Relaxed structures: Pnma GeSe(100) on P63mc AlN(10-10)

5 cells of GeSe(100) on 6 of AlN(10-10), with [011] along [1-210]; the film is strained by +4.7% and +2.1% in the plane and −2.1% along its normal. The learned potential PET-MAD placed the film on the substrate, for up to three pairs of terminations. DFT then relaxed up to 6 Å on each side of the interface, with the rest of the substrate held and the rest of the film rigid, and the same atoms of each slab alone.

The interface (84 Al, 50 Ge, 84 N and 50 Se atoms), relaxed in r2SCAN+rVV10:
268
Lattice="6.2031 0 0 0 14.9154 0 0 0 57.6" pbc="T T F"
N 3.1 3.088 6.957
N 6.202 3.088 6.957
N 3.1 8.06 6.957
N 6.202 8.06 6.957
N 3.1 13.032 6.957
N 6.202 13.032 6.957
Al 3.099 4.838 7.153
Al 6.2 4.838 7.153
Al 3.099 9.81 7.153
Al 6.2 9.81 7.153
Al 3.099 14.782 7.153
Al 6.2 14.782 7.153
Al 1.55 2.504 7.723
Al 4.652 2.504 7.723
Al 1.55 7.476 7.723
Al 4.652 7.476 7.723
Al 1.55 12.448 7.723
Al 4.652 12.448 7.723
N 1.548 0.605 7.786
N 4.65 0.605 7.786
N 1.548 5.576 7.786
N 4.65 5.576 7.786
N 1.548 10.548 7.786
N 4.65 10.548 7.786
N 1.55 3.065 9.596
N 4.651 3.065 9.596
Al 1.55 4.949 9.632
Al 4.651 4.949 9.632
N 1.55 8.037 9.596
N 4.651 8.037 9.596
Al 1.55 9.921 9.632
Al 4.651 9.921 9.632
N 1.55 13.008 9.596
N 4.651 13.008 9.596
Al 1.55 14.893 9.632
Al 4.651 14.893 9.632
N 3.1 0.586 10.483
N 6.202 0.586 10.483
Al 3.101 2.49 10.479
Al 6.202 2.49 10.479
N 3.1 5.558 10.483
N 6.202 5.558 10.483
Al 3.101 7.461 10.479
Al 6.202 7.461 10.479
N 3.1 10.53 10.483
N 6.202 10.53 10.483
Al 3.101 12.433 10.479
Al 6.202 12.433 10.479
N 0 3.066 12.277
N 3.102 3.066 12.277
Al 0 4.963 12.277
Al 3.102 4.963 12.277
N 0 8.038 12.277
N 3.102 8.038 12.277
Al 0 9.935 12.277
Al 3.102 9.935 12.277
N 0 13.01 12.277
N 3.102 13.01 12.277
Al 0 14.907 12.277
Al 3.102 14.907 12.277
N 1.551 0.58 13.173
N 4.652 0.58 13.173
Al 1.551 2.478 13.173
Al 4.652 2.478 13.173
N 1.551 5.552 13.173
N 4.652 5.552 13.173
Al 1.551 7.449 13.173
Al 4.652 7.449 13.173
N 1.551 10.524 13.173
N 4.652 10.524 13.173
Al 1.551 12.421 13.173
Al 4.652 12.421 13.173
N 1.551 3.066 14.963
N 4.652 3.066 14.963
Al 1.551 4.963 14.963
Al 4.652 4.963 14.963
N 1.551 8.038 14.963
N 4.652 8.038 14.963
Al 1.551 9.935 14.963
Al 4.652 9.935 14.963
N 1.551 13.01 14.963
N 4.652 13.01 14.963
Al 1.551 14.907 14.963
Al 4.652 14.907 14.963
N 0 0.58 15.859
N 3.102 0.58 15.859
Al 0 2.478 15.859
Al 3.102 2.478 15.859
N 0 5.552 15.859
N 3.102 5.552 15.859
Al 0 7.449 15.859
Al 3.102 7.449 15.859
N 0 10.524 15.859
N 3.102 10.524 15.859
Al 0 12.421 15.859
Al 3.102 12.421 15.859
N 0 3.066 17.649
N 3.102 3.066 17.649
Al 0 4.963 17.649
Al 3.102 4.963 17.649
N 0 8.038 17.649
N 3.102 8.038 17.649
Al 0 9.935 17.649
Al 3.102 9.935 17.649
N 0 13.01 17.649
N 3.102 13.01 17.649
Al 0 14.907 17.649
Al 3.102 14.907 17.649
N 1.551 0.58 18.545
N 4.652 0.58 18.545
Al 1.551 2.478 18.545
Al 4.652 2.478 18.545
N 1.551 5.552 18.545
N 4.652 5.552 18.545
Al 1.551 7.449 18.545
Al 4.652 7.449 18.545
N 1.551 10.524 18.545
N 4.652 10.524 18.545
Al 1.551 12.421 18.545
Al 4.652 12.421 18.545
N 1.54 3.061 20.337
N 4.644 3.057 20.346
Al 1.543 4.962 20.33
Al 4.641 4.962 20.336
N 1.541 8.041 20.333
N 4.668 8.048 20.323
Al 1.554 9.94 20.338
Al 4.669 9.948 20.343
N 1.553 13.012 20.348
Al 1.545 14.907 20.343
Al 4.65 0.001 20.358
N 4.666 13.015 20.353
N 3.08 0.578 21.248
Al 3.087 2.472 21.228
Al 6.198 2.459 21.222
N 3.083 5.538 21.22
N 6.199 5.562 21.193
Al 3.113 7.428 21.16
Al 6.196 7.454 21.244
N 3.104 10.55 21.196
Al 0.012 12.412 21.249
Al 3.11 12.433 21.232
N 0.009 0.57 21.252
N 0.021 10.516 21.259
N 3.139 8.063 22.893
N 3.068 3.1 23.039
N 6.195 3.099 23.015
Al 6.141 4.993 22.985
Al 3.163 9.938 22.974
Al 3.114 0.021 23.082
Al 6.166 0.011 23.092
Al 3.106 4.99 23.066
N 6.193 8.038 23.107
Al 6.196 9.922 23.103
N 0.034 13.018 23.084
N 3.116 13.034 23.066
N 4.636 0.656 23.833
Al 4.633 2.456 23.811
N 1.49 5.603 23.845
N 4.649 5.559 23.833
Al 1.64 7.473 23.767
N 4.649 10.541 23.835
Al 4.671 12.331 23.84
Al 1.526 2.51 23.852
Al 4.574 7.362 23.887
N 1.614 10.47 23.919
Al 1.589 12.351 23.891
N 1.526 0.639 23.974
Ge 0.883 5.791 25.722
Ge 2.264 10.072 25.843
Ge 1.69 0.428 25.957
Se 2.915 7.534 25.971
Se 1.46 3.349 26.3
Se 1.76 12.837 26.289
Ge 5.149 2.846 26.405
Ge 5.569 12.016 26.517
Se 5.349 0.445 26.787
Se 6.107 9.606 26.786
Se 4.618 3.622 28.687
Se 0.769 6.759 28.93
Se 3.136 9.669 28.946
Se 5.59 12.593 28.957
Se 2.133 0.559 29.063
Ge 2.122 2.979 29.126
Ge 5.776 0.29 29.243
Ge 0.635 9.295 29.234
Ge 4.798 6.238 29.71
Ge 3.219 11.92 29.81
Ge 5.842 2.56 31.749
Ge 2.12 5.543 31.749
Ge 4.601 8.526 31.749
Ge 0.879 11.509 31.749
Ge 3.361 14.493 31.749
Se 3.309 2.123 32.065
Se 5.791 5.106 32.065
Se 2.069 8.089 32.065
Se 4.55 11.072 32.065
Se 0.828 14.055 32.065
Se 0.208 2.118 34.203
Se 2.689 5.101 34.203
Se 5.17 8.084 34.203
Se 1.449 11.067 34.203
Se 3.93 14.05 34.203
Ge 2.736 2.556 34.52
Ge 5.218 5.54 34.52
Ge 1.496 8.523 34.52
Ge 3.977 11.506 34.52
Ge 0.255 14.489 34.52
Ge 2.439 0.297 37.088
Ge 4.92 3.28 37.088
Ge 1.199 6.263 37.088
Ge 3.68 9.246 37.088
Ge 6.161 12.229 37.088
Se 4.973 0.738 37.405
Se 1.252 3.721 37.405
Se 3.733 6.704 37.405
Se 0.011 9.688 37.405
Se 2.492 12.671 37.405
Se 1.873 0.737 39.544
Se 4.354 3.72 39.544
Se 0.632 6.703 39.544
Se 3.113 9.686 39.544
Se 5.595 12.669 39.544
Ge 5.542 0.3 39.86
Ge 1.82 3.283 39.86
Ge 4.301 6.266 39.86
Ge 0.579 9.249 39.86
Ge 3.061 12.232 39.86
Ge 5.842 2.56 42.427
Ge 2.12 5.543 42.427
Ge 4.601 8.526 42.427
Ge 0.879 11.509 42.427
Ge 3.361 14.493 42.427
Se 3.309 2.123 42.743
Se 5.791 5.106 42.743
Se 2.069 8.089 42.743
Se 4.55 11.072 42.743
Se 0.828 14.055 42.743
Se 0.208 2.118 44.881
Se 2.689 5.101 44.881
Se 5.17 8.084 44.881
Se 1.449 11.067 44.881
Se 3.93 14.05 44.881
Ge 2.736 2.556 45.198
Ge 5.218 5.54 45.198
Ge 1.496 8.523 45.198
Ge 3.977 11.506 45.198
Ge 0.255 14.489 45.198
Ge 2.399 0.294 47.891
Ge 4.881 3.277 47.891
Ge 1.159 6.26 47.891
Ge 3.64 9.243 47.891
Ge 6.121 12.226 47.891
Se 4.943 0.722 48.154
Se 1.221 3.705 48.154
Se 3.702 6.688 48.154
Se 6.184 9.671 48.154
Se 2.462 12.654 48.154
Se 1.83 0.731 50.327
Se 4.311 3.714 50.327
Se 0.589 6.697 50.327
Se 3.07 9.68 50.327
Se 5.552 12.663 50.327
Ge 5.488 0.311 50.584
Ge 1.767 3.294 50.584
Ge 4.248 6.277 50.584
Ge 0.526 9.26 50.584
Ge 3.007 12.243 50.584

The strained slab of Pnma GeSe(100) alone (50 Ge and 50 Se atoms), relaxed in r2SCAN+rVV10:
100
Lattice="6.2031 0 0 0 14.9154 0 0 0 38.4" pbc="T T F"
Ge 2.326 0.332 7.119
Ge 4.809 3.314 7.122
Ge 1.084 6.297 7.118
Ge 3.568 9.281 7.12
Ge 6.047 12.264 7.122
Se 3.631 6.711 7.349
Se 6.115 9.694 7.35
Se 4.873 0.744 7.351
Se 1.153 3.728 7.351
Se 2.391 12.678 7.351
Se 1.785 0.737 9.553
Se 4.266 3.718 9.555
Se 0.542 6.702 9.55
Se 3.024 9.686 9.552
Se 5.505 12.667 9.555
Ge 5.439 0.318 9.803
Ge 1.717 3.303 9.803
Ge 4.195 6.284 9.802
Ge 0.475 9.269 9.803
Ge 2.955 12.253 9.803
Ge 5.778 2.575 12.477
Ge 2.056 5.558 12.477
Ge 4.538 8.541 12.477
Ge 0.816 11.525 12.477
Ge 3.297 14.508 12.477
Se 3.246 2.138 12.793
Se 5.727 5.121 12.793
Se 2.005 8.104 12.793
Se 4.486 11.087 12.793
Se 0.765 14.07 12.793
Se 0.144 2.133 14.932
Se 2.626 5.116 14.932
Se 5.107 8.099 14.932
Se 1.385 11.082 14.932
Se 3.866 14.065 14.932
Ge 2.673 2.571 15.248
Ge 5.154 5.555 15.248
Ge 1.432 8.538 15.248
Ge 3.913 11.521 15.248
Ge 0.191 14.504 15.248
Ge 2.376 0.312 17.816
Ge 4.857 3.295 17.816
Ge 1.135 6.278 17.816
Ge 3.616 9.261 17.816
Ge 6.097 12.244 17.816
Se 4.91 0.753 18.133
Se 1.188 3.736 18.133
Se 3.669 6.72 18.133
Se 6.15 9.703 18.133
Se 2.429 12.686 18.133
Se 1.809 0.752 20.272
Se 4.29 3.735 20.272
Se 0.568 6.718 20.272
Se 3.05 9.701 20.272
Se 5.531 12.684 20.272
Ge 5.478 0.315 20.588
Ge 1.756 3.298 20.588
Ge 4.237 6.281 20.588
Ge 0.516 9.264 20.588
Ge 2.997 12.247 20.588
Ge 5.778 2.575 23.155
Ge 2.056 5.558 23.155
Ge 4.538 8.541 23.155
Ge 0.816 11.525 23.155
Ge 3.297 14.508 23.155
Se 3.246 2.138 23.471
Se 5.727 5.121 23.471
Se 2.005 8.104 23.471
Se 4.486 11.087 23.471
Se 0.765 14.07 23.471
Se 0.144 2.133 25.61
Se 2.626 5.116 25.61
Se 5.107 8.099 25.61
Se 1.385 11.082 25.61
Se 3.866 14.065 25.61
Ge 2.673 2.571 25.926
Ge 5.154 5.555 25.926
Ge 1.432 8.538 25.926
Ge 3.913 11.521 25.926
Ge 0.191 14.504 25.926
Ge 2.336 0.309 28.619
Ge 4.817 3.292 28.619
Ge 1.095 6.275 28.619
Ge 3.576 9.258 28.619
Ge 6.058 12.241 28.619
Se 4.879 0.737 28.882
Se 1.157 3.72 28.882
Se 3.639 6.703 28.882
Se 6.12 9.686 28.882
Se 2.398 12.669 28.882
Se 1.766 0.746 31.055
Se 4.247 3.729 31.055
Se 0.525 6.712 31.055
Se 3.007 9.695 31.055
Se 5.488 12.678 31.055
Ge 5.425 0.326 31.313
Ge 1.703 3.309 31.313
Ge 4.184 6.292 31.313
Ge 0.462 9.275 31.313
Ge 2.943 12.259 31.313
